Relaxed point defects in Ta3AlC (Cmcm)

Each is one defect in a periodic cell, named by the atoms that it adds and removes. Nearby atoms may have rearranged, and its site needn't be the most stable one. Unless it was free, the lattice is the bulk crystal's, which may come from another functional.

P in place of one C atom (Al12C11PTa36), relaxed in r2SCAN:
60
Lattice="-9.4965 0 0 0 -10.9706 0 4.7483 5.4853 8.5082" pbc="T T T"
C -7.909 -5.485 0
C -4.748 -5.485 0
C -1.587 -5.485 0
C -6.312 0 0
C -3.184 0 0
P 0 0 0
Ta -6.328 -6.941 0.366
Ta -3.169 -6.941 0.366
Ta 0 -6.93 0.388
Ta -7.798 -1.556 0.412
Ta -1.698 -1.556 0.412
Ta -4.748 -1.466 0.38
Al -7.894 -8.279 2.121
Al -4.748 -8.288 2.123
Al -1.603 -8.279 2.121
Ta -7.91 -4.995 2.122
Ta -4.748 -5.041 2.118
Ta -1.587 -4.995 2.122
Al 0 -2.813 2.123
Ta -6.321 0.488 2.136
Ta -3.176 0.488 2.136
Al -6.28 -2.839 2.168
Al -3.216 -2.839 2.168
Ta 0 0.561 2.268
Ta -6.342 -6.956 3.871
Ta -3.154 -6.956 3.871
Ta 0 -6.961 3.862
Ta -1.588 -1.461 3.862
Ta 1.588 -1.461 3.862
Ta -4.748 -1.445 3.905
C -4.748 -5.475 4.203
C -1.581 -5.493 4.247
C 1.581 -5.493 4.247
C -6.329 0.008 4.262
C -3.167 0.008 4.262
C 0 -0.01 4.305
Ta -6.336 -4.024 4.647
Ta -3.161 -4.024 4.647
Ta 0 -4.04 4.603
Ta -4.748 1.476 4.646
Ta -1.594 1.47 4.638
Ta 1.594 1.47 4.638
Ta -4.748 -6.046 6.24
Al -1.532 -2.646 6.34
Al 1.532 -2.646 6.34
Ta -1.572 -5.973 6.372
Ta 1.572 -5.973 6.372
Al -4.748 -2.672 6.385
Ta -3.161 -0.491 6.386
Ta 3.161 -0.491 6.386
Ta 0 -0.444 6.39
Al -3.146 2.794 6.387
Al 0 2.803 6.386
Al 3.146 2.794 6.387
Ta 0 -4.02 8.128
Ta -3.05 -3.929 8.097
Ta 3.05 -3.929 8.097
Ta -4.748 1.445 8.12
Ta -1.579 1.456 8.142
Ta 1.579 1.456 8.142
